Relaxed structures from a DFT study of the C vacancy at the C core of the Lomer edge dislocation in SiC (F-43m)

They can include metastable forms and reference structures, such as a clean host or a free molecule. Learned potentials proposed many of the starting structures, and made any amorphous part.

The defect in the perfect supercell (C287Si288), relaxed in r2SCAN:
575
Lattice="16.0065 -15.0911 0 16.0065 15.0911 0 0 0 12.3218" pbc="T T T"
C 16.003 -13.211 0
Si 17.783 -12.577 -0.001
C 17.787 -10.69 -0.001
Si 14.226 -10.069 -0.001
Si 19.567 -10.056 -0.001
C 8.893 -8.174 0
C 14.228 -8.181 -0.001
Si 10.672 -7.548 0
Si 16.006 -7.55 0
C 10.671 -5.661 0
C 16.005 -5.663 0
Si 7.116 -5.029 0
Si 12.449 -5.033 0
Si 17.783 -5.031 0
C 28.503 -3.181 0.028
C 7.115 -3.142 0
C 12.447 -3.146 0
C 17.772 -3.145 0.002
C 23.055 -3.128 0.001
Si 3.561 -2.513 0.001
Si 8.893 -2.514 0
Si 14.224 -2.517 0
Si 19.544 -2.512 0.004
C 3.558 -0.626 0
C 8.892 -0.627 0
C 14.225 -0.631 0
C 19.552 -0.625 0.002
C 24.862 -0.574 0
C 30.229 -0.645 0
Si 5.336 0.004 0
Si 10.67 0.001 0
Si 16.002 -0.001 0.001
Si 21.327 0.009 0.003
C 5.337 1.892 0
C 10.671 1.888 0
C 16.005 1.885 0
C 21.334 1.894 0.002
Si 7.115 2.522 -0.001
Si 12.45 2.513 0.001
Si 17.782 2.516 0.001
Si 23.11 2.53 0.004
C 7.119 4.411 0
C 12.453 4.398 0.002
C 17.785 4.402 0
C 23.116 4.412 0.002
Si 14.232 5.026 0.001
Si 19.563 5.033 0.001
Si 24.898 5.031 0
C 8.906 6.929 0
C 14.236 6.91 0.003
C 19.566 6.919 0.001
Si 10.69 7.531 0.006
Si 16.013 7.542 0.002
Si 21.343 7.549 0.001
C 10.722 9.401 0.029
C 16.017 9.428 0.003
C 21.344 9.435 0
Si 12.491 10.032 0.025
Si 17.792 10.061 0.001
C 17.791 11.947 0.002
Si 14.249 12.563 0.006
C 25.771 -3.132 1.424
Si 15.114 -12.581 1.54
C 15.117 -10.694 1.54
C 20.455 -10.686 1.54
Si 11.56 -10.067 1.539
Si 16.896 -10.062 1.54
C 11.561 -8.179 1.539
C 16.898 -8.176 1.539
C 22.237 -8.167 1.539
Si 13.339 -7.55 1.54
Si 8.004 -7.545 1.54
Si 18.678 -7.544 1.539
Si 24.015 -7.535 1.538
C 8.005 -5.658 1.54
C 13.338 -5.663 1.54
C 18.677 -5.658 1.538
C 24.016 -5.648 1.533
Si 9.783 -5.031 1.54
Si 15.116 -5.033 1.54
Si 20.457 -5.025 1.537
Si 25.794 -5.023 1.516
C 4.449 -3.142 1.541
C 9.781 -3.144 1.54
C 15.112 -3.147 1.541
C 20.435 -3.139 1.544
Si 6.226 -2.513 1.541
Si 11.559 -2.516 1.54
Si 16.888 -2.516 1.542
Si 22.207 -2.503 1.548
Si 27.562 -2.523 1.516
C 0.888 -0.631 1.54
C 6.225 -0.626 1.54
C 11.558 -0.629 1.54
C 16.89 -0.63 1.541
C 22.216 -0.619 1.545
C 27.559 -0.638 1.533
Si 2.667 0.001 1.54
Si 8.003 0.003 1.54
Si 13.337 -0.002 1.541
Si 18.666 0.002 1.542
Si 23.99 0.017 1.547
Si 29.339 -0.009 1.538
C 2.667 1.887 1.54
C 8.003 1.89 1.54
C 13.338 1.884 1.541
C 18.67 1.888 1.541
C 23.998 1.9 1.544
C 29.342 1.878 1.539
Si 4.446 2.519 1.54
Si 9.782 2.518 1.54
Si 15.117 2.513 1.541
Si 20.447 2.52 1.542
Si 25.784 2.508 1.537
C 9.784 4.406 1.54
C 15.12 4.398 1.542
C 20.451 4.405 1.541
C 25.788 4.396 1.538
Si 6.227 5.037 1.54
Si 11.566 5.026 1.544
Si 16.897 5.029 1.541
Si 22.229 5.037 1.542
C 11.573 6.908 1.548
C 16.901 6.915 1.542
C 22.232 6.921 1.541
Si 13.352 7.533 1.548
Si 18.678 7.547 1.541
C 18.68 9.433 1.542
Si 15.134 10.054 1.548
Si 20.456 10.063 1.541
C 15.131 11.94 1.548
Si 16.903 12.574 1.544
C 13.366 9.414 1.559
Si 24.89 -2.509 3.039
C 16.005 -13.208 3.08
Si 17.784 -12.576 3.08
C 12.449 -10.694 3.08
C 17.786 -10.69 3.08
Si 14.228 -10.065 3.08
Si 19.565 -10.059 3.08
C 8.894 -8.176 3.08
C 14.229 -8.178 3.08
C 19.566 -8.172 3.08
Si 10.672 -7.549 3.08
Si 16.008 -7.548 3.08
Si 21.345 -7.541 3.079
C 10.672 -5.661 3.08
C 16.008 -5.661 3.08
C 21.345 -5.655 3.079
Si 7.117 -5.029 3.08
Si 12.45 -5.033 3.08
Si 17.786 -5.03 3.08
Si 23.124 -5.026 3.076
C 7.115 -3.142 3.08
C 12.447 -3.146 3.081
C 17.778 -3.144 3.083
C 23.116 -3.139 3.073
C 28.444 -3.146 3.074
Si 3.56 -2.513 3.082
Si 8.893 -2.514 3.08
Si 14.224 -2.518 3.081
Si 19.554 -2.513 3.084
C 3.556 -0.627 3.08
C 8.892 -0.627 3.08
C 14.225 -0.631 3.081
C 19.555 -0.626 3.083
C 24.893 -0.627 3.073
C 30.23 -0.633 3.079
Si 5.335 0.003 3.08
Si 10.67 0.001 3.08
Si 16.002 -0.002 3.081
Si 21.332 0.006 3.084
Si 26.674 -0.005 3.076
C 5.335 1.889 3.08
C 10.67 1.888 3.081
C 16.005 1.884 3.08
C 21.336 1.892 3.083
C 26.675 1.881 3.078
Si 7.114 2.519 3.08
Si 12.45 2.513 3.082
Si 17.782 2.516 3.081
Si 23.114 2.522 3.084
Si 28.454 2.51 3.079
C 7.115 4.407 3.08
C 12.453 4.398 3.084
C 17.786 4.401 3.081
C 23.118 4.407 3.083
Si 8.894 5.036 3.08
Si 14.232 5.025 3.083
Si 19.563 5.033 3.081
Si 24.899 5.028 3.08
C 8.895 6.924 3.079
C 14.237 6.908 3.086
C 19.566 6.919 3.081
Si 16.014 7.542 3.083
Si 21.344 7.55 3.081
Si 10.674 7.552 3.078
C 10.669 9.445 3.074
C 16.018 9.428 3.086
C 21.346 9.435 3.081
Si 12.453 10.059 3.081
Si 17.793 10.06 3.083
C 17.79 11.947 3.084
Si 14.223 12.572 3.078
Si 16.003 15.088 3.08
Si 15.115 -12.579 4.621
C 15.117 -10.692 4.621
C 20.454 -10.687 4.621
Si 11.56 -10.065 4.621
Si 16.896 -10.062 4.621
C 11.561 -8.178 4.621
C 16.898 -8.175 4.621
C 22.234 -8.17 4.621
Si 8.005 -7.546 4.621
Si 13.34 -7.549 4.621
Si 18.677 -7.545 4.621
Si 24.012 -7.539 4.621
C 8.005 -5.659 4.621
C 13.339 -5.662 4.621
C 18.676 -5.658 4.621
C 24.01 -5.653 4.621
Si 9.783 -5.031 4.621
Si 15.117 -5.033 4.621
Si 20.455 -5.027 4.621
Si 25.789 -5.024 4.621
C 4.45 -3.142 4.621
C 9.781 -3.144 4.621
C 15.112 -3.146 4.621
C 20.452 -3.141 4.621
C 25.779 -3.138 4.621
Si 6.227 -2.513 4.621
Si 11.558 -2.516 4.621
Si 16.889 -2.516 4.621
Si 22.232 -2.511 4.621
Si 27.561 -2.518 4.621
C 0.887 -0.63 4.621
C 6.225 -0.626 4.621
C 11.558 -0.629 4.621
C 16.89 -0.63 4.621
C 22.226 -0.626 4.621
C 27.562 -0.632 4.621
Si 2.666 0 4.621
Si 8.003 0.003 4.621
Si 13.336 -0.003 4.621
Si 18.666 0.002 4.621
Si 24.006 -0.003 4.621
Si 29.341 -0.004 4.621
C 2.667 1.887 4.621
C 8.003 1.89 4.621
C 13.339 1.883 4.621
C 18.669 1.888 4.621
C 24.006 1.886 4.621
C 29.343 1.882 4.621
Si 4.446 2.517 4.621
Si 9.781 2.519 4.621
Si 15.117 2.511 4.621
Si 20.447 2.52 4.621
Si 25.786 2.511 4.621
C 9.783 4.406 4.621
C 15.121 4.395 4.621
C 20.451 4.406 4.621
C 25.788 4.398 4.621
Si 6.226 5.035 4.621
Si 11.562 5.033 4.621
Si 16.898 5.028 4.621
Si 22.229 5.036 4.621
C 11.562 6.924 4.621
C 16.903 6.913 4.621
C 22.232 6.921 4.621
Si 13.344 7.544 4.621
Si 18.679 7.546 4.621
C 13.342 9.43 4.621
C 18.683 9.432 4.621
Si 15.122 10.058 4.621
Si 20.458 10.063 4.621
C 15.112 11.944 4.621
Si 16.895 12.575 4.621
C 16.005 -13.208 6.161
Si 17.784 -12.576 6.161
C 12.449 -10.694 6.162
C 17.786 -10.69 6.161
Si 14.228 -10.065 6.161
Si 19.565 -10.059 6.161
C 8.894 -8.176 6.161
C 14.229 -8.178 6.161
C 19.566 -8.172 6.161
Si 10.672 -7.549 6.161
Si 16.008 -7.548 6.161
Si 21.345 -7.541 6.162
C 10.672 -5.661 6.161
C 16.008 -5.661 6.161
C 21.345 -5.655 6.163
Si 7.117 -5.029 6.161
Si 12.45 -5.033 6.161
Si 17.786 -5.03 6.161
Si 23.124 -5.026 6.165
C 7.115 -3.142 6.161
C 12.447 -3.146 6.161
C 17.778 -3.144 6.159
C 23.116 -3.139 6.169
C 28.444 -3.146 6.168
Si 3.56 -2.513 6.159
Si 8.893 -2.514 6.161
Si 14.224 -2.518 6.161
Si 19.554 -2.513 6.157
Si 24.89 -2.509 6.202
C 3.556 -0.627 6.161
C 8.892 -0.627 6.161
C 14.225 -0.631 6.161
C 19.555 -0.626 6.159
C 24.893 -0.626 6.169
C 30.23 -0.633 6.162
Si 5.335 0.003 6.161
Si 10.67 0.001 6.161
Si 16.002 -0.002 6.161
Si 21.332 0.006 6.158
Si 26.674 -0.005 6.165
C 5.335 1.889 6.161
C 10.67 1.888 6.161
C 16.005 1.884 6.161
C 21.336 1.892 6.159
C 26.675 1.881 6.163
Si 7.114 2.519 6.161
Si 12.45 2.513 6.159
Si 17.782 2.516 6.161
Si 23.114 2.522 6.157
Si 28.454 2.51 6.162
C 7.115 4.407 6.161
C 12.453 4.398 6.158
C 17.786 4.401 6.161
C 23.118 4.407 6.159
Si 8.894 5.036 6.162
Si 14.232 5.025 6.158
Si 19.563 5.033 6.161
Si 24.899 5.028 6.161
C 8.895 6.924 6.162
C 14.237 6.909 6.155
C 19.566 6.919 6.161
Si 16.014 7.542 6.158
Si 21.344 7.55 6.161
Si 10.674 7.553 6.164
C 10.669 9.445 6.168
C 16.018 9.428 6.155
C 21.346 9.435 6.161
Si 12.453 10.059 6.161
Si 17.793 10.06 6.158
C 17.79 11.947 6.158
Si 14.223 12.572 6.164
Si 16.003 15.088 6.162
Si 15.114 -12.581 7.702
C 15.117 -10.694 7.702
C 20.455 -10.686 7.702
Si 11.56 -10.067 7.703
Si 16.896 -10.062 7.702
C 11.561 -8.179 7.702
C 16.898 -8.176 7.702
C 22.237 -8.167 7.703
Si 13.339 -7.55 7.702
Si 8.004 -7.545 7.701
Si 18.678 -7.544 7.703
Si 24.015 -7.535 7.704
C 8.005 -5.658 7.701
C 13.338 -5.663 7.701
C 18.678 -5.658 7.703
C 24.016 -5.648 7.709
Si 9.783 -5.031 7.701
Si 15.116 -5.033 7.701
Si 20.457 -5.025 7.704
Si 25.794 -5.022 7.726
C 4.449 -3.141 7.7
C 9.781 -3.144 7.701
C 15.112 -3.147 7.7
C 20.435 -3.139 7.697
Si 6.226 -2.513 7.701
Si 11.559 -2.516 7.701
Si 16.888 -2.516 7.699
Si 22.207 -2.503 7.694
Si 27.562 -2.523 7.726
C 0.888 -0.631 7.702
C 6.225 -0.626 7.701
C 11.558 -0.629 7.701
C 16.89 -0.63 7.7
C 22.216 -0.619 7.697
C 27.559 -0.638 7.708
Si 2.667 0.001 7.702
Si 8.003 0.003 7.701
Si 13.337 -0.002 7.701
Si 18.666 0.002 7.699
Si 23.99 0.017 7.694
Si 29.339 -0.009 7.704
C 2.667 1.887 7.702
C 8.003 1.89 7.702
C 13.338 1.884 7.7
C 18.67 1.888 7.7
C 23.998 1.9 7.697
C 29.342 1.878 7.703
Si 4.446 2.519 7.702
Si 9.782 2.518 7.702
Si 15.117 2.513 7.701
Si 20.447 2.52 7.699
Si 25.784 2.508 7.704
C 9.784 4.406 7.702
C 15.12 4.398 7.7
C 20.451 4.406 7.7
C 25.788 4.396 7.703
Si 6.227 5.037 7.702
Si 11.566 5.026 7.697
Si 16.897 5.029 7.7
Si 22.229 5.037 7.699
C 11.573 6.908 7.694
C 16.901 6.915 7.7
C 22.232 6.921 7.7
Si 13.352 7.533 7.693
Si 18.678 7.547 7.7
C 13.366 9.414 7.683
C 18.68 9.433 7.7
Si 15.134 10.054 7.693
Si 20.456 10.063 7.701
C 15.131 11.94 7.694
Si 16.904 12.574 7.697
C 25.771 -3.132 7.817
C 16.003 -13.211 9.242
Si 17.783 -12.577 9.242
C 12.448 -10.701 9.243
C 17.787 -10.69 9.242
Si 14.226 -10.069 9.242
Si 19.567 -10.056 9.242
C 8.893 -8.174 9.242
C 14.228 -8.181 9.242
C 19.571 -8.17 9.243
Si 10.672 -7.548 9.242
Si 16.006 -7.55 9.242
Si 21.352 -7.533 9.244
C 10.671 -5.661 9.242
C 16.005 -5.663 9.242
C 21.356 -5.648 9.248
Si 7.116 -5.029 9.241
Si 12.449 -5.033 9.241
Si 17.783 -5.031 9.241
Si 23.138 -5.003 9.249
C 28.503 -3.181 9.213
C 7.115 -3.142 9.241
C 12.447 -3.146 9.241
C 17.772 -3.145 9.239
C 23.055 -3.128 9.241
Si 3.561 -2.513 9.241
Si 8.893 -2.514 9.241
Si 14.224 -2.517 9.241
Si 19.544 -2.512 9.237
C 3.558 -0.626 9.241
C 8.892 -0.627 9.241
C 14.225 -0.631 9.241
C 19.552 -0.625 9.24
C 24.862 -0.573 9.241
C 30.229 -0.645 9.242
Si 5.336 0.004 9.242
Si 10.67 0.001 9.241
Si 16.002 -0.001 9.241
Si 21.327 0.009 9.239
Si 26.658 -0.026 9.249
C 5.337 1.892 9.242
C 10.671 1.888 9.241
C 16.005 1.885 9.241
C 21.334 1.894 9.24
C 26.672 1.869 9.248
Si 7.115 2.522 9.242
Si 12.45 2.513 9.241
Si 17.782 2.516 9.241
Si 23.11 2.53 9.237
Si 28.448 2.5 9.243
C 7.119 4.411 9.242
C 12.453 4.398 9.24
C 17.785 4.402 9.241
C 23.116 4.412 9.239
Si 8.897 5.039 9.243
Si 14.232 5.026 9.24
Si 19.563 5.033 9.241
Si 24.898 5.031 9.242
C 8.906 6.929 9.242
C 14.236 6.91 9.239
C 19.566 6.919 9.241
Si 10.69 7.531 9.236
Si 16.013 7.542 9.24
Si 21.343 7.549 9.241
C 10.722 9.402 9.214
C 16.017 9.428 9.239
C 21.344 9.435 9.241
Si 12.491 10.032 9.217
Si 17.792 10.061 9.24
C 17.791 11.947 9.24
Si 14.249 12.563 9.236
Si 16.002 15.085 9.243
Si 24.782 -2.432 9.392
Si 15.105 -12.597 10.782
C 15.111 -10.705 10.782
C 20.463 -10.677 10.782
Si 11.559 -10.067 10.782
Si 16.893 -10.068 10.782
C 11.561 -8.179 10.782
C 16.896 -8.18 10.782
C 22.261 -8.14 10.782
Si 13.339 -7.55 10.782
Si 8.004 -7.544 10.782
Si 18.676 -7.546 10.782
Si 24.056 -7.494 10.782
C 8.005 -5.658 10.782
C 13.338 -5.663 10.782
C 18.673 -5.659 10.782
C 24.105 -5.558 10.782
Si 9.783 -5.031 10.782
Si 15.116 -5.033 10.782
Si 20.451 -5.025 10.782
Si 26.004 -4.971 10.782
C 4.449 -3.142 10.782
C 9.781 -3.144 10.782
C 15.112 -3.147 10.782
C 20.416 -3.139 10.782
Si 27.585 -2.738 10.781
Si 6.226 -2.512 10.782
Si 11.559 -2.516 10.782
Si 16.888 -2.516 10.782
Si 22.176 -2.504 10.782
C 27.503 -0.752 10.782
C 0.89 -0.631 10.782
C 6.225 -0.625 10.782
C 11.559 -0.629 10.782
C 16.89 -0.63 10.782
C 22.211 -0.616 10.782
Si 29.313 -0.061 10.782
Si 2.669 0.002 10.782
Si 8.003 0.003 10.782
Si 13.337 -0.002 10.782
Si 18.666 0.002 10.782
Si 23.98 0.047 10.782
C 29.324 1.846 10.782
C 2.67 1.89 10.782
C 8.004 1.891 10.782
C 13.338 1.884 10.782
C 18.67 1.888 10.782
C 23.992 1.917 10.782
Si 4.45 2.523 10.782
Si 9.783 2.518 10.782
Si 15.117 2.513 10.782
Si 20.447 2.52 10.782
Si 25.782 2.513 10.782
C 9.785 4.405 10.782
C 15.12 4.398 10.782
C 20.451 4.406 10.782
C 25.786 4.4 10.782
Si 11.567 5.025 10.782
Si 16.897 5.029 10.782
Si 22.229 5.037 10.782
Si 6.239 5.051 10.782
C 11.573 6.908 10.782
C 16.9 6.915 10.782
C 22.231 6.922 10.782
Si 13.351 7.536 10.782
Si 18.677 7.547 10.782
C 13.357 9.42 10.782
C 18.68 9.433 10.782
Si 15.132 10.054 10.782
Si 20.456 10.063 10.782
C 15.132 11.94 10.782
Si 16.905 12.574 10.782
Si 24.781 -2.433 12.172
C 12.447 -10.701 12.32
C 19.571 -8.17 12.32
Si 21.352 -7.533 12.32
C 21.355 -5.649 12.315
Si 23.138 -5.004 12.315
Si 26.658 -0.026 12.314
C 26.672 1.869 12.315
Si 28.448 2.499 12.32
Si 8.897 5.039 12.32
Si 16.002 15.085 12.32
